Relaxed surfaces of Ni3Ga2Ge (P63/mmc)

Miller indices refer to the conventional cell with roughly a = 4.9 Å, c = 7.9 Å. A slab's termination, or an adsorbate's site, needn't be the most stable one. Unless it was free, the lattice is the bulk crystal's, which may come from another functional.

A (0001) slab (8 Ga, 4 Ge and 12 Ni atoms), relaxed in r2SCAN with the first 12 atoms held:
24
Lattice="4.9306 0 0 -2.4653 4.27 0 0 0 27.7738" pbc="T T F"
Ga 2.465 1.423 10.931
Ge 0 2.847 10.931
Ga 0 0 12.902
Ni 2.465 0 12.902
Ni -1.233 2.135 12.902
Ni 1.233 2.135 12.902
Ge 2.465 1.423 14.872
Ga 0 2.847 14.872
Ga 0 0 16.843
Ni 2.465 0 16.843
Ni -1.233 2.135 16.843
Ni 1.233 2.135 16.843
Ge 2.465 1.423 6.949
Ga 0 2.847 6.969
Ga 0 0 8.878
Ni 2.465 0.002 8.978
Ni 1.234 2.134 8.978
Ni 3.696 2.134 8.978
Ga 2.465 1.423 18.808
Ge 0 2.847 18.812
Ni -1.23 2.137 20.685
Ni 1.23 2.137 20.685
Ni 0 4.267 20.685
Ga 0 0 20.965

A (0001) slab (16 Ga, 8 Ge and 24 Ni atoms), relaxed in r2SCAN:
48
Lattice="4.9306 0 0 0 8.5401 0 0 0 29.7444" pbc="T T F"
Ge 0 5.658 7.04
Ga 2.465 6.937 7.049
Ga 0 0.072 8.789
Ga 2.465 4.236 8.786
Ni 2.465 0.026 8.967
Ni 1.228 2.157 9.033
Ni 3.703 2.157 9.033
Ni 0 4.269 8.955
Ni 1.219 6.446 9.029
Ni 3.712 6.446 9.029
Ga 2.465 1.42 10.921
Ge 0 2.869 10.933
Ga 0 5.668 10.939
Ge 2.465 7.135 10.943
Ga 0 0.001 12.892
Ni 2.465 0 12.897
Ni 1.233 2.143 12.877
Ni 3.697 2.143 12.877
Ni 0 4.274 12.912
Ga 2.465 4.27 12.89
Ni 1.233 6.398 12.904
Ni 3.697 6.398 12.904
Ge 2.465 1.44 14.857
Ga 0 2.836 14.868
Ge 0 5.71 14.888
Ga 2.465 7.106 14.876
Ni 2.465 0.004 16.833
Ni 1.232 2.128 16.84
Ni 3.699 2.128 16.84
Ni 0 4.27 16.847
Ga 0 0 16.854
Ga 2.465 4.271 16.852
Ni 1.232 6.413 16.868
Ni 3.699 6.413 16.868
Ga 2.465 1.398 18.806
Ge 0 2.865 18.802
Ga 0 5.69 18.824
Ge 2.465 7.139 18.812
Ni 1.246 2.176 20.716
Ni 3.684 2.176 20.716
Ni 1.237 6.427 20.712
Ni 3.693 6.427 20.712
Ni 0 4.296 20.777
Ni 2.465 8.539 20.789
Ga 2.465 4.342 20.955
Ga 0 8.506 20.958
Ge 2.465 1.388 22.704
Ga 0 2.667 22.695

A (10-10) slab (12 Ga, 6 Ge and 18 Ni atoms), relaxed in r2SCAN with the first 12 atoms held:
36
Lattice="4.9306 0 0 0 7.8822 0 0 0 25.3668" pbc="T T F"
Ni 0 0 11.26
Ga 2.465 0 11.26
Ni 0 3.941 11.26
Ga 2.465 3.941 11.26
Ge 0 1.971 12.683
Ga 0 5.912 12.683
Ni 1.233 0 13.395
Ni 3.698 0 13.395
Ni 1.233 3.941 13.395
Ni 3.698 3.941 13.395
Ga 2.465 1.971 14.107
Ge 2.465 5.912 14.107
Ga 0 0.049 6.99
Ni 2.465 0.093 7.011
Ni 2.465 3.849 7.011
Ga 0 3.892 6.99
Ga 2.465 5.912 8.154
Ge 2.465 1.971 8.337
Ni 1.24 3.962 9.137
Ni 3.69 3.962 9.137
Ni 1.24 7.862 9.137
Ni 3.69 7.862 9.137
Ga 0 1.971 9.818
Ge 0 5.912 9.816
Ga 0 0.003 15.511
Ni 2.465 0.015 15.533
Ga 0 3.938 15.511
Ni 2.465 3.926 15.533
Ga 2.465 5.912 17.027
Ge 2.465 1.971 17.115
Ni 1.197 3.951 17.617
Ni 3.734 3.951 17.617
Ni 1.197 7.872 17.617
Ni 3.734 7.872 17.617
Ge 0 5.912 18.144
Ga 0 1.971 18.178

A (10-11) slab (12 Ga, 6 Ge and 18 Ni atoms), relaxed in r2SCAN with the first 12 atoms held:
36
Lattice="4.9306 0 0 2.4653 8.9645 0 0 0 23.992" pbc="T T F"
Ge 2.465 1.808 10.745
Ni 1.233 3.88 11.057
Ni 3.698 3.88 11.057
Ga 2.465 8.362 11.057
Ni 4.931 8.362 11.057
Ge 4.931 5.951 11.37
Ga 2.465 5.273 12.622
Ni 2.465 2.863 12.935
Ga 4.931 2.863 12.935
Ni 3.698 7.345 12.935
Ni 6.163 7.345 12.935
Ga 2.465 0.452 13.248
Ge 4.927 3.896 7.004
Ga 2.465 1.487 7.325
Ni 4.93 1.579 7.325
Ni 3.649 5.9 7.408
Ni 6.209 5.899 7.407
Ge 2.464 8.012 7.521
Ga 4.93 7.343 8.81
Ni 1.221 0.415 9.168
Ni 3.709 0.415 9.168
Ga 2.465 4.83 9.168
Ni 4.93 4.911 9.2
Ga 4.931 2.497 9.508
Ge 2.465 8.742 14.448
Ni 1.226 1.848 14.829
Ni 3.706 1.847 14.829
Ni 2.466 6.329 14.81
Ga 4.931 6.38 14.824
Ge 2.467 3.874 15.147
Ni 3.739 5.261 16.55
Ni 6.124 5.262 16.549
Ni 4.932 0.673 16.621
Ga 4.932 3.169 16.553
Ga 2.466 0.775 16.706
Ga 2.469 7.345 17.037

A (20-21) slab (20 Ga, 10 Ge and 30 Ni atoms), relaxed in r2SCAN with the first 24 atoms held:
60
Lattice="4.9306 0 0 2.4653 16.3325 0 0 0 23.5969" pbc="T T F"
Ge 4.931 0.414 10.081
Ga 2.465 6.492 10.253
Ni 4.931 6.492 10.253
Ni 3.698 14.658 10.253
Ni 6.163 14.658 10.253
Ge 4.931 12.57 10.425
Ga 4.931 4.218 11.112
Ni 1.233 2.129 11.283
Ni 3.698 2.129 11.283
Ga 2.465 10.296 11.283
Ni 4.931 10.296 11.283
Ga 2.465 0.041 11.455
Ge 4.931 8.022 12.142
Ni 1.233 5.933 12.314
Ni 3.698 5.933 12.314
Ga 2.465 14.1 12.314
Ni 4.931 14.1 12.314
Ge 2.465 3.845 12.485
Ga 4.931 11.826 13.172
Ni 2.465 1.571 13.344
Ga 4.931 1.571 13.344
Ni 3.698 9.737 13.344
Ni 6.163 9.737 13.344
Ga 2.465 7.649 13.516
Ga 2.466 5.294 7.122
Ni 2.466 11.288 7.205
Ga 4.931 11.346 7.176
Ga 4.935 1.164 7.279
Ni 1.257 3.266 7.282
Ni 3.674 3.265 7.282
Ge 2.466 9.104 7.988
Ge 4.931 5.042 8.248
Ni 1.273 7.065 8.232
Ni 3.658 7.064 8.232
Ga 4.93 15.243 8.16
Ni 2.465 15.369 8.203
Ga 2.465 13.038 8.807
Ga 2.465 2.631 9.224
Ni 4.931 2.706 9.231
Ga 4.931 8.791 9.34
Ni 3.686 10.891 9.257
Ni 6.175 10.891 9.257
Ni 2.466 5.351 14.349
Ge 4.931 15.633 14.279
Ga 4.931 5.457 14.359
Ni 3.692 13.533 14.355
Ni 6.169 13.533 14.355
Ge 2.465 11.349 14.714
Ni 1.19 1.022 15.37
Ni 3.741 1.023 15.37
Ga 2.465 3.069 15.351
Ni 2.466 9.037 15.441
Ga 4.931 9.157 15.409
Ga 2.465 15.275 15.649
Ni 1.193 4.862 16.317
Ni 3.738 4.862 16.317
Ge 2.466 6.872 16.266
Ge 4.93 2.811 16.424
Ni 2.465 12.979 16.359
Ga 4.93 13.005 16.419
